Relaxed point defects in TaGe4Mo7Si12 (P4/mmm)

Each is one defect in a periodic cell, named by the atoms that it adds and removes. Nearby atoms may have rearranged, and its site needn't be the most stable one. Unless it was free, the lattice is the bulk crystal's, which may come from another functional.

One interstitial H atom (Ge16HMo28Si48Ta4), relaxed in r2SCAN with the lattice free:
97
Lattice="6.4802 0 0 6.4802 6.4816 0 -16.2004 -16.204 31.8486" pbc="T T T"
Ge 4.863 1.633 1.369
Ge 8.102 1.633 1.369
Ge 8.105 4.874 1.371
Ge 11.34 4.874 1.371
Ge 6.482 0.003 2.843
Ge 6.482 3.263 2.843
Ge 3.242 0.014 2.852
Ge 9.722 3.253 2.852
Mo 1.625 -1.608 4.237
Mo 4.86 -1.608 4.237
Mo 1.632 1.633 4.233
Mo 4.852 1.633 4.233
H 6.482 1.633 5.089
Si 0.002 -0.122 5.542
Si 3.242 0.014 5.505
Si 9.722 3.253 5.505
Si 6.482 3.388 5.542
Si 1.648 1.633 6.849
Si 4.836 1.633 6.849
Si 1.663 -1.608 6.855
Si 4.821 -1.608 6.855
Mo 0.002 -3.226 8.113
Mo 3.242 -3.229 8.126
Mo 3.242 0.014 8.126
Mo 6.482 0.011 8.113
Si 1.616 -1.608 9.411
Si 4.869 -1.608 9.411
Si 4.869 1.633 9.409
Si 8.096 1.633 9.409
Si 0.002 -3.228 10.742
Si 3.242 -3.228 10.743
Si 3.242 0.013 10.743
Si 6.482 0.013 10.742
Mo -1.617 -4.848 12.014
Mo 1.622 -4.848 12.014
Mo 1.622 -1.608 12.015
Mo 4.863 -1.608 12.015
Si -3.238 -6.469 13.301
Si 0.002 -6.469 13.301
Si 0.002 -3.228 13.301
Si 3.242 -3.228 13.301
Si -1.618 -4.848 14.634
Si 1.622 -4.848 14.634
Si 1.622 -1.608 14.635
Si 4.862 -1.608 14.635
Mo -3.238 -6.469 15.908
Mo 0.002 -6.469 15.908
Mo 0.002 -3.228 15.908
Mo 3.242 -3.228 15.908
Si -4.858 -8.089 17.194
Si -1.618 -8.089 17.194
Si -1.618 -4.848 17.193
Si 1.622 -4.848 17.193
Si -3.238 -6.469 18.527
Si 0.002 -6.469 18.527
Si 0.002 -3.228 18.527
Si 3.242 -3.228 18.527
Mo -4.858 -8.089 19.801
Mo -1.618 -8.089 19.801
Mo -1.618 -4.848 19.801
Mo 1.622 -4.848 19.801
Si -6.478 -9.71 21.086
Si -3.238 -9.71 21.086
Si -3.238 -6.469 21.086
Si 0.002 -6.469 21.086
Si -8.098 -11.33 22.421
Si -4.858 -11.33 22.421
Si -4.858 -8.089 22.421
Si -1.618 -8.089 22.421
Mo -6.478 -9.71 23.695
Mo -3.238 -9.71 23.695
Mo -3.238 -6.469 23.695
Mo 0.002 -6.469 23.695
Si -8.098 -11.33 24.985
Si -4.858 -11.33 24.985
Si -4.858 -8.089 24.985
Si -1.618 -8.089 24.985
Si -9.718 -12.95 26.303
Si -6.478 -12.95 26.303
Si -6.478 -9.71 26.303
Si -3.238 -9.71 26.303
Mo -8.098 -11.33 27.582
Mo -4.858 -11.33 27.582
Mo -4.858 -8.089 27.582
Mo -1.618 -8.089 27.582
Ge -9.718 -12.95 28.936
Ge -6.478 -12.95 28.936
Ge -6.478 -9.71 28.936
Ge -3.238 -9.71 28.936
Ge -11.338 -14.571 30.414
Ge -8.098 -14.571 30.414
Ge -8.098 -11.33 30.413
Ge -4.858 -11.33 30.413
Ta -12.958 -16.191 31.831
Ta -9.718 -16.192 31.833
Ta -6.478 -12.95 31.831
Ta -9.718 -12.95 31.833
